Relaxed crystal structures

AlTeI (P21/c), relaxed in optB86b-vdW:
{"group": "P2_1/c", "cell": {"a": 8.158, "b": 7.333, "c": 7.984, "beta": 116.78}, "sites": [["Al", "4e", 0.0549, 0.1941, 0.4104], ["Te", "4e", 0.1616, 0.6531, 0.9187], ["I", "4e", 0.3486, 0.1346, 0.1106]]}

InTeI (P21/c), relaxed in optB86b-vdW:
{"group": "P2_1/c", "cell": {"a": 7.971, "b": 7.733, "c": 8.469, "beta": 117.27}, "sites": [["In", "4e", 0.0291, 0.1966, 0.3859], ["Te", "4e", 0.2013, 0.6364, 0.9386], ["I", "4e", 0.337, 0.1035, 0.1025]]}

AlSiTe3 (P-31m), relaxed in optB86b-vdW:
{"group": "P-31m", "cell": {"a": 6.884, "c": 7.085}, "sites": [["Al", "2c", "1/3", "2/3", 0], ["Si", "2e", 0, 0, 0.1619], ["Te", "6k", 0.356, 0, 0.2523]]}

Zn5Te4I2 (P-4m2), relaxed in optB86b-vdW:
{"group": "P-4m2", "cell": {"a": 4.299, "c": 18.398}, "sites": [["Zn", "1a", 0, 0, 0], ["Te", "2g", 0, 0.5, 0.0839], ["Zn", "2f", 0.5, 0.5, 0.1679], ["Te", "2g", 0, 0.5, 0.7483], ["Zn", "2e", 0, 0, 0.3346], ["I", "2g", 0, 0.5, 0.4207]]}

Cd5Te4I2 (P-4m2), relaxed in optB86b-vdW:
{"group": "P-4m2", "cell": {"a": 4.586, "c": 19.253}, "sites": [["Cd", "1a", 0, 0, 0], ["Te", "2g", 0, 0.5, 0.0861], ["Cd", "2f", 0.5, 0.5, 0.1721], ["Te", "2g", 0, 0.5, 0.742], ["Cd", "2e", 0, 0, 0.3433], ["I", "2g", 0, 0.5, 0.4308]]}

Al2Te5 (C2/m), relaxed in optB86b-vdW:
{"group": "C2/m", "cell": {"a": 15.896, "b": 4.185, "c": 9.819, "beta": 136.62}, "sites": [["Te", "2a", 0, 0, 0], ["Te", "4i", 0.5941, 0, 0.3091], ["Al", "4i", 0.3742, 0, 0.1501], ["Te", "4i", 0.8182, 0, 0.2475]]}

MgAl2Te4 (R-3m), relaxed in optB86b-vdW:
{"group": "R-3m", "cell": {"a": 4.241, "c": 41.765}, "sites": [["Mg", "3a", 0, 0, 0], ["Te", "6c", 0, 0, 0.3702], ["Al", "6c", 0, 0, 0.4309], ["Te", "6c", 0, 0, 0.793]]}

Ge2TeI2 (R-3m), relaxed in optB86b-vdW:
{"group": "R-3m", "cell": {"a": 4.228, "c": 30.966}, "sites": [["Te", "3a", 0, 0, 0], ["Ge", "6c", 0, 0, 0.389], ["I", "6c", 0, 0, 0.2203]]}

Cd5Te4I2 (Cm), relaxed in optB86b-vdW:
{"group": "Cm", "cell": {"a": 7.863, "b": 13.816, "c": 7.826, "beta": 108.88}, "sites": [["Cd", "4b", 0, 0.3501, 0], ["Cd", "4b", -0.029, 0.1556, 0.4618], ["Cd", "2a", 0.442, 0, 0.5064], ["Te", "2a", 0.0824, 0, 0.3036], ["Te", "4b", 0.0937, 0.3351, 0.3755], ["I", "4b", 0.1044, 0.1633, 0.8655], ["Te", "2a", 0.6539, 0, 0.8679]]}

Cd5Te4I2 (P-3m1), relaxed in optB86b-vdW:
{"group": "P-3m1", "cell": {"a": 4.534, "c": 22.42}, "sites": [["Cd", "1a", 0, 0, 0], ["Te", "2d", "1/3", "2/3", 0.0663], ["Cd", "2d", "1/3", "2/3", 0.1875], ["Te", "2d", "1/3", "2/3", 0.76], ["Cd", "2d", "1/3", "2/3", 0.6388], ["I", "2d", "1/3", "2/3", 0.4257]]}
